Relaxed structures from a DFT study of S at the coincidence interface of Ir(111) with Ta-terminated WC-type TaN(0001)

They can include metastable forms and reference structures, such as a clean host or a free molecule. Learned potentials proposed many of the starting structures, and made any amorphous part.

A slab (Ir96N39STa52), relaxed in r2SCAN with the first 42 atoms held:
188
Lattice="10.8748 0 0 -5.4374 9.4178 0 0 0 34.94" pbc="T T F"
N 0.794 2.904 13.614
N 3.691 3.576 13.62
N -1.304 5.081 13.62
N 1.628 5.771 13.597
N 4.528 6.481 13.614
N -0.437 7.926 13.614
N 2.497 8.654 13.62
N 2.89 0.687 13.651
N 5.841 1.395 13.658
N 8.748 2.189 13.658
N 6.608 4.309 13.658
N -3.405 7.219 13.651
N 5.399 9.405 13.651
Ta 4.644 0.145 15.103
Ta 7.623 0.894 15.105
Ta -0.446 1.777 15.103
Ta 2.394 2.377 15.102
Ta 5.282 3.017 15.105
Ta 8.292 3.983 15.105
Ta 0.354 4.648 15.075
Ta 3.237 5.228 15.075
Ta 6.123 5.971 15.103
Ta -1.693 6.804 15.102
Ta 1.293 7.435 15.075
Ta 4.184 8.131 15.102
Ta -3.809 8.91 15.086
Ir 1.628 5.771 17.238
Ir 1.616 1.017 17.322
Ir 0.355 3.316 17.318
Ir 3.124 3.526 17.295
Ir -1.064 5.597 17.295
Ir 4.391 5.895 17.318
Ir 0.139 8.101 17.318
Ir 5.751 8.137 17.322
Ir -2.483 8.158 17.322
Ir 2.824 8.189 17.295
Ir 9.727 0.962 17.374
Ir 4.289 1.16 17.374
Ir 7.18 5.771 17.374
Ir 6.96 1.103 17.509
Ir 8.442 3.304 17.509
Ir 5.795 3.487 17.509
S 1.628 5.77 4.787
Ta 4.558 0.225 6.512
Ta 7.478 0.945 6.513
Ta -0.472 1.663 6.512
Ta 2.479 2.349 6.51
Ta 5.398 3.117 6.513
Ta 8.319 3.832 6.513
Ta 0.332 4.52 6.477
Ta 3.359 5.274 6.477
Ta 6.234 6.006 6.512
Ta -1.761 6.744 6.509
Ta 1.193 7.518 6.477
Ta 4.166 8.219 6.509
Ta -3.81 8.91 6.509
N 1.628 5.771 7.917
N 2.88 0.706 7.973
N 5.811 1.425 7.978
N 8.737 2.149 7.978
N 0.785 2.861 7.968
N 3.729 3.59 7.968
N 6.647 4.321 7.978
N -1.312 5.041 7.968
N 4.569 6.496 7.968
N -3.385 7.219 7.973
N -0.471 7.955 7.968
N 2.466 8.681 7.968
N 5.388 9.388 7.973
Ta 0.372 4.563 9.341
Ta 3.302 5.287 9.341
Ta 1.21 7.462 9.341
Ta 4.558 0.218 9.365
Ta 7.484 0.942 9.366
Ta -0.465 1.667 9.365
Ta 2.463 2.392 9.356
Ta 5.393 3.114 9.366
Ta 8.319 3.838 9.366
Ta 6.229 6.01 9.365
Ta -1.716 6.737 9.356
Ta 4.137 8.183 9.356
Ta -3.809 8.91 9.365
N 2.885 0.697 10.799
N 5.815 1.422 10.803
N 8.738 2.153 10.803
N 0.792 2.875 10.789
N 3.719 3.592 10.79
N 6.643 4.319 10.803
N -1.305 5.049 10.79
N 1.628 5.771 10.768
N 4.554 6.494 10.789
N -3.394 7.219 10.799
N -0.462 7.943 10.789
N 2.469 8.671 10.79
N 5.393 9.396 10.799
Ta 4.565 0.209 12.233
Ta 7.494 0.944 12.238
Ta -0.461 1.677 12.233
Ta 2.465 2.385 12.226
Ta 5.39 3.104 12.238
Ta 8.313 3.846 12.238
Ta 0.371 4.57 12.209
Ta 3.297 5.282 12.209
Ta 6.218 6.008 12.233
Ta -1.723 6.738 12.226
Ta 1.217 7.46 12.209
Ta 4.141 8.188 12.226
Ta -3.809 8.91 12.235
Ir 0.255 0.256 19.609
Ir 2.976 0.298 19.609
Ir 8.368 0.261 19.647
Ir 1.656 2.65 19.619
Ir 4.361 2.688 19.647
Ir -2.41 4.944 19.648
Ir 0.294 4.964 19.613
Ir 2.991 5.019 19.614
Ir -3.785 7.34 19.609
Ir -1.088 7.306 19.619
Ir 1.596 7.328 19.614
Ir 4.316 7.355 19.619
Ir 5.649 0.263 19.651
Ir -1.05 2.59 19.651
Ir 7.065 2.631 19.712
Ir 5.72 5.042 19.651
Ir 0.287 1.832 21.84
Ir 2.993 1.85 21.842
Ir -1.07 4.181 21.846
Ir 1.643 4.199 21.836
Ir 4.354 4.227 21.845
Ir -2.449 6.548 21.842
Ir 0.26 6.543 21.836
Ir 2.981 6.569 21.836
Ir 5.709 6.577 21.839
Ir -3.809 8.909 21.831
Ir -1.112 8.9 21.84
Ir 1.601 8.901 21.846
Ir 4.341 8.912 21.843
Ir 5.694 1.847 21.861
Ir 8.431 1.834 21.861
Ir 7.073 4.211 21.861
Ir 1.63 1.06 24.075
Ir 4.343 1.055 24.072
Ir 7.064 1.057 24.069
Ir 9.791 1.061 24.072
Ir 0.274 3.415 24.067
Ir 2.988 3.415 24.066
Ir 5.703 3.419 24.069
Ir 8.429 3.415 24.068
Ir -1.092 5.768 24.066
Ir 1.627 5.77 24.057
Ir 4.344 5.775 24.067
Ir 7.061 5.775 24.071
Ir -2.452 8.123 24.075
Ir 0.265 8.12 24.067
Ir 2.986 8.126 24.066
Ir 5.706 8.127 24.075
Ir 0.271 0.276 26.282
Ir 2.987 0.274 26.281
Ir 5.705 0.274 26.278
Ir 8.426 0.276 26.277
Ir -1.088 2.631 26.278
Ir 1.631 2.631 26.279
Ir 4.346 2.629 26.276
Ir 7.065 2.631 26.276
Ir -2.451 4.985 26.276
Ir 0.27 4.984 26.276
Ir 2.987 4.987 26.276
Ir 5.704 4.987 26.278
Ir -3.811 7.34 26.282
Ir -1.092 7.336 26.279
Ir 1.627 7.338 26.276
Ir 4.344 7.342 26.279
Ir 5.706 1.845 28.448
Ir 8.426 1.846 28.448
Ir -1.09 4.198 28.448
Ir 1.631 4.199 28.448
Ir 4.349 4.2 28.448
Ir 7.066 4.2 28.448
Ir 0.268 6.553 28.448
Ir 2.987 6.556 28.448
Ir 1.627 8.909 28.448
Ir 0.27 1.847 28.451
Ir 2.99 1.844 28.452
Ir -2.452 6.553 28.451
Ir 5.705 6.555 28.451
Ir -3.809 8.909 28.453
Ir -1.09 8.907 28.451
Ir 4.347 8.912 28.452

A slab (Ir96N39STa52, net moment 4.2 μB), relaxed in r2SCAN with the first 42 atoms held:
188
Lattice="10.8748 0 0 -5.4374 9.4178 0 0 0 34.94" pbc="T T F"
N 0.794 2.904 13.614
N 3.691 3.576 13.62
N -1.304 5.081 13.62
N 1.628 5.771 13.597
N 4.528 6.481 13.614
N -0.437 7.926 13.614
N 2.497 8.654 13.62
N 2.89 0.687 13.651
N 5.841 1.395 13.658
N 8.748 2.189 13.658
N 6.608 4.309 13.658
N -3.405 7.219 13.651
N 5.399 9.405 13.651
Ta 4.644 0.145 15.103
Ta 7.623 0.894 15.105
Ta -0.446 1.777 15.103
Ta 2.394 2.377 15.102
Ta 5.282 3.017 15.105
Ta 8.292 3.983 15.105
Ta 0.354 4.648 15.075
Ta 3.237 5.228 15.075
Ta 6.123 5.971 15.103
Ta -1.693 6.804 15.102
Ta 1.293 7.435 15.075
Ta 4.184 8.131 15.102
Ta -3.809 8.91 15.086
Ir 1.628 5.771 17.238
Ir 1.616 1.017 17.322
Ir 0.355 3.316 17.318
Ir 3.124 3.526 17.295
Ir -1.064 5.597 17.295
Ir 4.391 5.895 17.318
Ir 0.139 8.101 17.318
Ir 5.751 8.137 17.322
Ir -2.483 8.158 17.322
Ir 2.824 8.189 17.295
Ir 9.727 0.962 17.374
Ir 4.289 1.16 17.374
Ir 7.18 5.771 17.374
Ir 6.96 1.103 17.509
Ir 8.442 3.304 17.509
Ir 5.795 3.487 17.509
S 2.048 4.076 4.73
Ta 4.552 0.219 6.516
Ta 7.484 0.942 6.516
Ta -0.503 1.624 6.519
Ta 2.473 2.357 6.47
Ta 5.449 3.1 6.519
Ta 8.323 3.841 6.516
Ta 0.341 4.572 6.466
Ta 3.326 5.309 6.467
Ta 6.226 6.017 6.51
Ta -1.722 6.731 6.509
Ta 1.193 7.517 6.513
Ta 4.139 8.182 6.514
Ta -3.803 8.909 6.511
N 0.794 2.873 7.937
N 3.717 3.597 7.937
N 1.627 5.767 7.932
N 2.888 0.677 7.973
N 5.815 1.426 7.979
N 8.74 2.145 7.979
N 6.651 4.319 7.977
N -1.322 5.053 7.969
N 4.573 6.51 7.969
N -3.393 7.22 7.973
N -0.464 7.95 7.973
N 2.462 8.672 7.975
N 5.389 9.391 7.976
Ta 2.466 2.385 9.342
Ta 0.369 4.565 9.336
Ta 3.303 5.288 9.336
Ta 4.558 0.215 9.367
Ta 7.486 0.942 9.371
Ta -0.46 1.668 9.362
Ta 5.391 3.113 9.363
Ta 8.318 3.839 9.368
Ta 6.228 6.012 9.364
Ta -1.721 6.738 9.361
Ta 1.211 7.46 9.353
Ta 4.138 8.188 9.364
Ta -3.81 8.909 9.366
N 2.885 0.698 10.797
N 5.814 1.421 10.804
N 8.739 2.154 10.804
N 0.795 2.875 10.78
N 3.718 3.591 10.78
N 6.642 4.32 10.802
N -1.304 5.048 10.788
N 1.629 5.767 10.769
N 4.554 6.493 10.788
N -3.395 7.218 10.8
N -0.464 7.943 10.792
N 2.47 8.672 10.794
N 5.395 9.397 10.801
Ta 4.565 0.21 12.234
Ta 7.494 0.944 12.24
Ta -0.461 1.678 12.232
Ta 2.466 2.385 12.222
Ta 5.39 3.104 12.236
Ta 8.313 3.846 12.239
Ta 0.371 4.569 12.208
Ta 3.297 5.281 12.208
Ta 6.218 6.007 12.233
Ta -1.723 6.738 12.228
Ta 1.217 7.46 12.212
Ta 4.142 8.189 12.229
Ta -3.809 8.911 12.236
Ir 0.258 0.258 19.608
Ir 2.979 0.3 19.608
Ir 8.371 0.264 19.647
Ir -1.046 2.592 19.649
Ir 1.66 2.653 19.618
Ir 4.365 2.69 19.646
Ir -2.406 4.946 19.647
Ir 0.298 4.966 19.612
Ir 2.995 5.022 19.613
Ir 5.724 5.044 19.649
Ir -3.782 7.342 19.608
Ir -1.085 7.308 19.619
Ir 1.599 7.331 19.614
Ir 4.319 7.358 19.618
Ir 5.653 0.265 19.65
Ir 7.069 2.633 19.712
Ir 0.293 1.836 21.838
Ir 2.999 1.853 21.841
Ir -1.065 4.184 21.844
Ir 1.649 4.202 21.834
Ir 4.359 4.231 21.844
Ir 0.265 6.546 21.835
Ir -2.443 6.552 21.841
Ir 2.987 6.572 21.835
Ir 5.714 6.581 21.838
Ir -3.804 8.913 21.83
Ir -1.106 8.903 21.839
Ir 1.607 8.905 21.845
Ir 4.346 8.915 21.841
Ir 8.436 1.838 21.859
Ir 5.7 1.851 21.86
Ir 7.079 4.214 21.859
Ir 1.637 1.065 24.073
Ir 4.351 1.06 24.07
Ir 7.071 1.062 24.067
Ir 9.798 1.065 24.07
Ir 0.281 3.42 24.065
Ir 2.996 3.42 24.064
Ir 5.711 3.423 24.067
Ir 8.436 3.42 24.067
Ir -1.084 5.773 24.064
Ir 1.635 5.774 24.055
Ir 4.351 5.78 24.066
Ir 7.069 5.78 24.07
Ir -2.445 8.128 24.074
Ir 0.273 8.125 24.066
Ir 2.993 8.131 24.064
Ir 5.713 8.131 24.073
Ir 0.28 0.282 26.28
Ir 2.996 0.279 26.279
Ir 5.714 0.279 26.276
Ir 8.434 0.282 26.274
Ir -1.079 2.636 26.276
Ir 1.64 2.636 26.277
Ir 4.355 2.635 26.274
Ir 7.074 2.636 26.274
Ir -2.442 4.991 26.274
Ir 0.279 4.99 26.274
Ir 2.996 4.992 26.274
Ir 5.713 4.993 26.276
Ir -3.802 7.346 26.28
Ir -1.083 7.342 26.277
Ir 1.635 7.344 26.274
Ir 4.353 7.347 26.277
Ir 0.28 1.853 28.448
Ir 3 1.85 28.45
Ir 5.716 1.851 28.447
Ir 8.435 1.852 28.446
Ir -1.08 4.205 28.446
Ir 1.641 4.205 28.446
Ir 4.358 4.206 28.446
Ir 7.075 4.206 28.446
Ir -2.443 6.559 28.449
Ir 0.277 6.559 28.446
Ir 2.997 6.562 28.446
Ir 5.714 6.561 28.449
Ir -1.08 8.913 28.449
Ir 1.637 8.915 28.446
Ir 4.357 8.918 28.45
Ir -3.8 8.915 28.451

A slab (Ir96N39STa52, net moment 3.9 μB), relaxed in r2SCAN with the first 42 atoms held:
188
Lattice="10.8748 0 0 -5.4374 9.4178 0 0 0 34.94" pbc="T T F"
N 0.794 2.904 13.614
N 3.691 3.576 13.62
N -1.304 5.081 13.62
N 1.628 5.771 13.597
N 4.528 6.481 13.614
N -0.437 7.926 13.614
N 2.497 8.654 13.62
N 2.89 0.687 13.651
N 5.841 1.395 13.658
N 8.748 2.189 13.658
N 6.608 4.309 13.658
N -3.405 7.219 13.651
N 5.399 9.405 13.651
Ta 4.644 0.145 15.103
Ta 7.623 0.894 15.105
Ta -0.446 1.777 15.103
Ta 2.394 2.377 15.102
Ta 5.282 3.017 15.105
Ta 8.292 3.983 15.105
Ta 0.354 4.648 15.075
Ta 3.237 5.228 15.075
Ta 6.123 5.971 15.103
Ta -1.693 6.804 15.102
Ta 1.293 7.435 15.075
Ta 4.184 8.131 15.102
Ta -3.809 8.91 15.086
Ir 1.628 5.771 17.238
Ir 1.616 1.017 17.322
Ir 0.355 3.316 17.318
Ir 3.124 3.526 17.295
Ir -1.064 5.597 17.295
Ir 4.391 5.895 17.318
Ir 0.139 8.101 17.318
Ir 5.751 8.137 17.322
Ir -2.483 8.158 17.322
Ir 2.824 8.189 17.295
Ir 9.727 0.962 17.374
Ir 4.289 1.16 17.374
Ir 7.18 5.771 17.374
Ir 6.96 1.103 17.509
Ir 8.442 3.304 17.509
Ir 5.795 3.487 17.509
Ta 4.556 0.216 6.506
Ta 7.484 0.941 6.506
Ta -0.464 1.665 6.505
Ta 2.465 2.388 6.504
Ta 5.393 3.113 6.506
Ta 8.319 3.838 6.506
Ta 0.372 4.562 6.5
Ta 3.302 5.287 6.5
Ta 6.229 6.012 6.505
Ta -1.72 6.736 6.504
Ta 1.209 7.462 6.5
Ta 4.138 8.186 6.504
Ta -3.81 8.909 6.507
N 2.883 0.697 7.97
N 5.812 1.423 7.971
N 8.739 2.149 7.971
N 0.792 2.871 7.966
N 3.72 3.595 7.966
N 6.646 4.321 7.971
N -1.302 5.046 7.966
N 1.628 5.77 7.961
N 4.557 6.495 7.966
N -3.393 7.22 7.97
N -0.464 7.944 7.966
N 2.466 8.67 7.966
N 5.394 9.394 7.97
Ta 4.557 0.215 9.36
Ta 7.486 0.942 9.361
Ta -0.463 1.667 9.36
Ta 2.465 2.388 9.357
Ta 5.393 3.112 9.361
Ta 8.318 3.84 9.361
Ta 0.372 4.564 9.351
Ta 3.301 5.286 9.351
Ta 6.227 6.011 9.36
Ta -1.72 6.737 9.357
Ta 1.211 7.462 9.351
Ta 4.139 8.187 9.357
Ta -3.809 8.91 9.362
N 2.886 0.696 10.799
N 5.815 1.421 10.8
N 8.738 2.153 10.799
N 0.792 2.873 10.789
N 3.721 3.59 10.789
N 6.643 4.319 10.8
N -1.307 5.048 10.789
N 1.628 5.77 10.778
N 4.555 6.495 10.789
N -3.395 7.218 10.799
N -0.463 7.943 10.789
N 2.47 8.673 10.789
N 5.394 9.397 10.799
Ta 4.565 0.209 12.232
Ta 7.494 0.944 12.236
Ta -0.461 1.677 12.232
Ta 2.466 2.384 12.226
Ta 5.391 3.104 12.236
Ta 8.312 3.846 12.236
Ta 0.37 4.569 12.212
Ta 3.297 5.282 12.212
Ta 6.218 6.008 12.232
Ta -1.723 6.738 12.226
Ta 1.217 7.46 12.212
Ta 4.142 8.189 12.226
Ta -3.809 8.91 12.234
Ir 0.259 0.26 19.609
Ir 2.978 0.301 19.608
Ir 1.659 2.654 19.617
Ir 4.365 2.69 19.647
Ir -2.406 4.948 19.647
Ir 0.297 4.968 19.611
Ir 2.994 5.023 19.612
Ir -3.783 7.343 19.607
Ir -1.086 7.309 19.619
Ir 1.598 7.333 19.614
Ir 4.319 7.359 19.619
Ir 5.653 0.266 19.653
Ir 8.37 0.265 19.65
Ir -1.048 2.593 19.651
Ir 7.069 2.634 19.715
Ir 5.724 5.045 19.65
Ir 0.293 1.837 21.837
Ir 2.995 1.855 21.841
Ir -1.065 4.188 21.845
Ir 1.647 4.204 21.834
Ir 4.357 4.234 21.844
Ir 0.263 6.547 21.834
Ir -2.446 6.555 21.843
Ir 2.986 6.572 21.834
Ir 5.714 6.583 21.841
Ir -3.806 8.913 21.832
Ir -1.111 8.903 21.837
Ir 1.606 8.905 21.849
Ir 4.349 8.914 21.84
Ir 8.437 1.841 21.864
Ir 5.696 1.854 21.864
Ir 7.076 4.221 21.858
Ir 1.635 1.065 24.076
Ir 4.351 1.063 24.066
Ir 7.069 1.064 24.079
Ir 9.793 1.069 24.066
Ir 0.276 3.42 24.065
Ir 2.996 3.42 24.063
Ir 5.708 3.422 24.063
Ir 8.434 3.418 24.062
Ir -1.088 5.775 24.067
Ir 1.632 5.779 24.054
Ir 4.349 5.782 24.069
Ir 7.066 5.776 24.075
Ir -2.443 8.132 24.079
Ir 0.273 8.128 24.062
Ir 2.987 8.134 24.06
Ir 5.706 8.136 24.079
Ir 0.285 0.275 26.29
Ir 2.984 0.272 26.29
Ir 5.702 0.275 26.27
Ir 8.44 0.278 26.269
Ir -1.08 2.639 26.276
Ir 1.637 2.636 26.269
Ir 4.35 2.638 26.275
Ir 7.07 2.649 26.268
Ir -2.448 5.005 26.285
Ir 0.274 4.993 26.266
Ir 2.994 4.994 26.267
Ir 5.714 5.006 26.287
Ir -3.805 7.348 26.265
Ir -1.098 7.342 26.287
Ir 1.633 7.343 26.274
Ir 4.362 7.345 26.287
Ir 0.274 1.866 28.446
Ir 2.998 1.865 28.447
Ir 5.713 1.851 28.44
Ir 8.429 1.854 28.441
Ir -1.074 4.2 28.443
Ir 1.638 4.208 28.443
Ir 4.347 4.2 28.444
Ir 7.072 4.166 28.437
Ir 0.285 6.555 28.442
Ir 2.983 6.562 28.443
Ir -1.047 8.935 28.441
Ir 1.634 8.919 28.44
Ir 4.316 8.942 28.442
Ir -2.406 6.537 28.537
Ir 5.672 6.541 28.536
Ir -3.803 8.963 28.538
S -3.803 7.346 30.159

A slab (Ir95N39STa52), relaxed in r2SCAN with the first 42 atoms held:
187
Lattice="10.8748 0 0 -5.4374 9.4178 0 0 0 34.94" pbc="T T F"
N 0.794 2.904 13.614
N 3.691 3.576 13.62
N -1.304 5.081 13.62
N 1.628 5.771 13.597
N 4.528 6.481 13.614
N -0.437 7.926 13.614
N 2.497 8.654 13.62
N 2.89 0.687 13.651
N 5.841 1.395 13.658
N 8.748 2.189 13.658
N 6.608 4.309 13.658
N -3.405 7.219 13.651
N 5.399 9.405 13.651
Ta 4.644 0.145 15.103
Ta 7.623 0.894 15.105
Ta -0.446 1.777 15.103
Ta 2.394 2.377 15.102
Ta 5.282 3.017 15.105
Ta 8.292 3.983 15.105
Ta 0.354 4.648 15.075
Ta 3.237 5.228 15.075
Ta 6.123 5.971 15.103
Ta -1.693 6.804 15.102
Ta 1.293 7.435 15.075
Ta 4.184 8.131 15.102
Ta -3.809 8.91 15.086
Ir 1.628 5.771 17.238
Ir 1.616 1.017 17.322
Ir 0.355 3.316 17.318
Ir 3.124 3.526 17.295
Ir -1.064 5.597 17.295
Ir 4.391 5.895 17.318
Ir 0.139 8.101 17.318
Ir 5.751 8.137 17.322
Ir -2.483 8.158 17.322
Ir 2.824 8.189 17.295
Ir 9.727 0.962 17.374
Ir 4.289 1.16 17.374
Ir 7.18 5.771 17.374
Ir 6.96 1.103 17.509
Ir 8.442 3.304 17.509
Ir 5.795 3.487 17.509
S 5.811 1.421 4.792
Ta 4.515 0.173 6.483
Ta 7.541 0.928 6.483
Ta -0.458 1.659 6.513
Ta 2.423 2.396 6.509
Ta 5.376 3.169 6.483
Ta 8.346 3.87 6.512
Ta 0.372 4.562 6.502
Ta 3.304 5.295 6.507
Ta 6.223 6.015 6.513
Ta -1.728 6.734 6.511
Ta 1.224 7.421 6.505
Ta 4.143 8.189 6.511
Ta -3.81 8.903 6.514
N 5.811 1.423 7.927
N 2.873 0.692 7.972
N 8.75 2.15 7.972
N 0.8 2.87 7.97
N 3.713 3.605 7.968
N 6.646 4.331 7.972
N -1.308 5.039 7.97
N 1.624 5.778 7.965
N 4.556 6.497 7.973
N -3.395 7.219 7.977
N -0.471 7.933 7.968
N 2.475 8.665 7.968
N 5.394 9.393 7.977
Ta 4.557 0.214 9.35
Ta 7.486 0.942 9.351
Ta -0.461 1.665 9.365
Ta 2.469 2.388 9.356
Ta 5.392 3.112 9.351
Ta 8.316 3.836 9.36
Ta 0.372 4.564 9.354
Ta 3.301 5.288 9.355
Ta 6.225 6.011 9.366
Ta -1.723 6.736 9.362
Ta 1.209 7.465 9.35
Ta 4.14 8.188 9.362
Ta -3.809 8.908 9.367
N 2.888 0.696 10.799
N 5.815 1.421 10.789
N 8.737 2.152 10.799
N 0.793 2.873 10.79
N 3.722 3.589 10.789
N 6.641 4.316 10.8
N -1.307 5.047 10.79
N 1.627 5.771 10.778
N 4.555 6.495 10.793
N -3.395 7.218 10.802
N -0.464 7.945 10.789
N 2.468 8.675 10.79
N 5.394 9.397 10.802
Ta 4.566 0.209 12.228
Ta 7.493 0.944 12.233
Ta -0.462 1.677 12.233
Ta 2.467 2.384 12.226
Ta 5.391 3.103 12.233
Ta 8.312 3.845 12.236
Ta 0.37 4.569 12.213
Ta 3.297 5.282 12.213
Ta 6.218 6.007 12.233
Ta -1.724 6.738 12.228
Ta 1.216 7.461 12.212
Ta 4.142 8.19 12.228
Ta -3.809 8.91 12.236
Ir 0.255 0.256 19.61
Ir 2.978 0.298 19.61
Ir 8.369 0.262 19.646
Ir -1.048 2.59 19.647
Ir 1.657 2.651 19.616
Ir 4.361 2.689 19.643
Ir -2.41 4.944 19.649
Ir 0.296 4.963 19.61
Ir 2.992 5.02 19.611
Ir -3.786 7.34 19.623
Ir -1.088 7.307 19.62
Ir 1.596 7.327 19.61
Ir 4.316 7.357 19.62
Ir 5.651 0.263 19.651
Ir 7.065 2.631 19.711
Ir 5.722 5.042 19.652
Ir 0.289 1.835 21.835
Ir 2.994 1.853 21.838
Ir -1.066 4.181 21.842
Ir 1.644 4.199 21.839
Ir 4.352 4.227 21.842
Ir 0.263 6.54 21.832
Ir 2.98 6.568 21.831
Ir 5.705 6.575 21.849
Ir -3.809 8.916 21.841
Ir -1.111 8.9 21.838
Ir 1.601 8.902 21.843
Ir 4.341 8.912 21.84
Ir 5.695 1.848 21.858
Ir 8.431 1.835 21.858
Ir 7.074 4.211 21.858
Ir -2.442 6.546 21.853
Ir 1.632 1.059 24.069
Ir 4.342 1.058 24.069
Ir 7.065 1.057 24.066
Ir 9.794 1.065 24.068
Ir 0.28 3.419 24.069
Ir 2.984 3.419 24.067
Ir 5.7 3.42 24.066
Ir 8.434 3.416 24.065
Ir -1.091 5.769 24.061
Ir 1.629 5.765 24.058
Ir 4.346 5.777 24.061
Ir 7.063 5.769 24.077
Ir -2.446 8.127 24.082
Ir 0.269 8.117 24.064
Ir 2.986 8.123 24.062
Ir 5.701 8.13 24.082
Ir 0.277 0.281 26.267
Ir 2.981 0.278 26.266
Ir 5.708 0.276 26.269
Ir 8.425 0.277 26.266
Ir -1.064 2.645 26.282
Ir 4.325 2.644 26.28
Ir 7.067 2.63 26.267
Ir 1.632 2.665 26.328
Ir -2.444 4.99 26.261
Ir 0.301 4.968 26.328
Ir 2.96 4.971 26.325
Ir 5.699 4.991 26.263
Ir -3.81 7.34 26.273
Ir -1.091 7.329 26.264
Ir 1.628 7.312 26.279
Ir 4.346 7.336 26.265
Ir 0.246 1.808 28.424
Ir 3.017 1.802 28.425
Ir 5.704 1.847 28.445
Ir 8.433 1.851 28.444
Ir -1.14 4.199 28.421
Ir 4.398 4.199 28.421
Ir 7.066 4.201 28.442
Ir 5.696 6.55 28.441
Ir -2.443 6.551 28.44
Ir 0.245 6.598 28.421
Ir 3.011 6.6 28.421
Ir -3.809 8.921 28.443
Ir -1.09 8.909 28.444
Ir 1.627 8.905 28.443
Ir 4.347 8.913 28.446
